Relaxed structures: Ca2Pd2Zn

In Ca2Pd2Zn, a fraction x of the Pd atoms was replaced by Ag. Every composition used one cell of 10 atoms with 4 of these sites, and the atoms and the lattice relaxed.

Ca2Pd2Zn (C2/m), relaxed in r2SCAN:
{"group": "C2/m", "cell": {"a": 9.694, "b": 5.733, "c": 4.243, "beta": 115.92}, "sites": [["Ca", "4i", 0.1981, 0.5, 0.6981], ["Pd", "4g", 0, 0.2552, 0], ["Zn", "2c", 0, 0, 0.5]]}

Ca2Pd2Zn (C2/m), relaxed in PBEsol:
{"group": "C2/m", "cell": {"a": 9.621, "b": 5.664, "c": 4.223, "beta": 116.02}, "sites": [["Ca", "4i", 0.1984, 0.5, 0.6984], ["Pd", "4g", 0, 0.2561, 0], ["Zn", "2c", 0, 0, 0.5]]}

Ca2Pd2Zn (C2/m), relaxed in HSE06:
{"group": "C2/m", "cell": {"a": 9.763, "b": 5.806, "c": 4.267, "beta": 115.89}, "sites": [["Ca", "4i", 0.1983, 0.5, 0.6983], ["Pd", "4g", 0, 0.2552, 0], ["Zn", "2c", 0, 0, 0.5]]}

Ca4AgPd3Zn2 (C2), relaxed in PBEsol:
{"group": "C2", "cell": {"a": 9.767, "b": 5.642, "c": 8.577, "beta": 116.0}, "sites": [["Ag", "2a", 0, 0.739, 0], ["Ca", "4c", 0.1949, 0.5018, 0.8416], ["Ca", "4c", 0.2013, 0.4946, 0.356], ["Pd", "2a", 0, 0.249, 0], ["Pd", "2b", 0, 0.2599, 0.5], ["Pd", "2b", 0, 0.7468, 0.5], ["Zn", "4c", 0.0015, 0.0063, 0.7465]]}

Ca4AgPd3Zn2 (C2), relaxed in HSE06:
{"group": "C2", "cell": {"a": 9.943, "b": 5.773, "c": 8.697, "beta": 115.94}, "sites": [["Ag", "2a", 0, 0.7378, 0], ["Ca", "4c", 0.1947, 0.502, 0.8405], ["Ca", "4c", 0.2017, 0.4939, 0.3571], ["Pd", "2a", 0, 0.2469, 0], ["Pd", "2b", 0, 0.2601, 0.5], ["Pd", "2b", 0, 0.7482, 0.5], ["Zn", "4c", 0.0021, 0.0076, 0.7456]]}

Ca2AgPdZn (C2/c), relaxed in PBEsol:
{"group": "C2/c", "cell": {"a": 9.907, "b": 5.608, "c": 8.755, "beta": 116.57}, "sites": [["Ag", "4e", 0, 0.2644, 0.25], ["Ca", "8f", 0.1973, 0.4925, 0.0984], ["Pd", "4e", 0, 0.2445, 0.75], ["Zn", "4a", 0, 0, 0]]}

Ca2AgPdZn (C2/c), relaxed in HSE06:
{"group": "C2/c", "cell": {"a": 10.134, "b": 5.73, "c": 8.907, "beta": 116.67}, "sites": [["Ag", "4e", 0, 0.2669, 0.25], ["Ca", "8f", 0.1979, 0.4915, 0.0986], ["Pd", "4e", 0, 0.2413, 0.75], ["Zn", "4a", 0, 0, 0]]}

Ca4Ag3PdZn2 (C2), relaxed in PBEsol:
{"group": "C2", "cell": {"a": 9.986, "b": 5.706, "c": 8.76, "beta": 116.13}, "sites": [["Ag", "2a", 0, 0.7392, 0], ["Ag", "2b", 0, 0.2592, 0.5], ["Ag", "2b", 0, 0.7479, 0.5], ["Ca", "4c", 0.194, 0.4934, 0.3418], ["Ca", "4c", 0.2006, 0.5013, 0.855], ["Pd", "2a", 0, 0.2507, 0], ["Zn", "4c", 0.0007, 0.0067, 0.2467]]}

Ca4Ag3PdZn2 (C2), relaxed in HSE06:
{"group": "C2", "cell": {"a": 10.139, "b": 5.941, "c": 8.839, "beta": 115.96}, "sites": [["Ag", "2a", 0, 0.7378, 0], ["Ag", "2b", 0, 0.2591, 0.5], ["Ag", "2b", 0, 0.7465, 0.5], ["Ca", "4c", 0.1942, 0.4922, 0.341], ["Ca", "4c", 0.2025, 0.5012, 0.8567], ["Pd", "2a", 0, 0.2527, 0], ["Zn", "4c", 0.001, 0.0086, 0.245]]}

Ca2Ag2Zn (C2/m), relaxed in r2SCAN:
{"group": "C2/m", "cell": {"a": 10.087, "b": 5.948, "c": 4.38, "beta": 115.68}, "sites": [["Ag", "4g", 0, 0.259, 0], ["Ca", "4i", 0.1994, 0.5, 0.6991], ["Zn", "2c", 0, 0, 0.5]]}

Ca2Ag2Zn (C2/m), relaxed in PBEsol:
{"group": "C2/m", "cell": {"a": 9.996, "b": 5.857, "c": 4.362, "beta": 115.84}, "sites": [["Ag", "4g", 0, 0.2588, 0], ["Ca", "4i", 0.199, 0.5, 0.6987], ["Zn", "2c", 0, 0, 0.5]]}

Ca2Ag2Zn (C2/m), relaxed in HSE06:
{"group": "C2/m", "cell": {"a": 10.206, "b": 6.038, "c": 4.438, "beta": 115.68}, "sites": [["Ag", "4g", 0, 0.2597, 0], ["Ca", "4i", 0.1995, 0.5, 0.6991], ["Zn", "2c", 0, 0, 0.5]]}
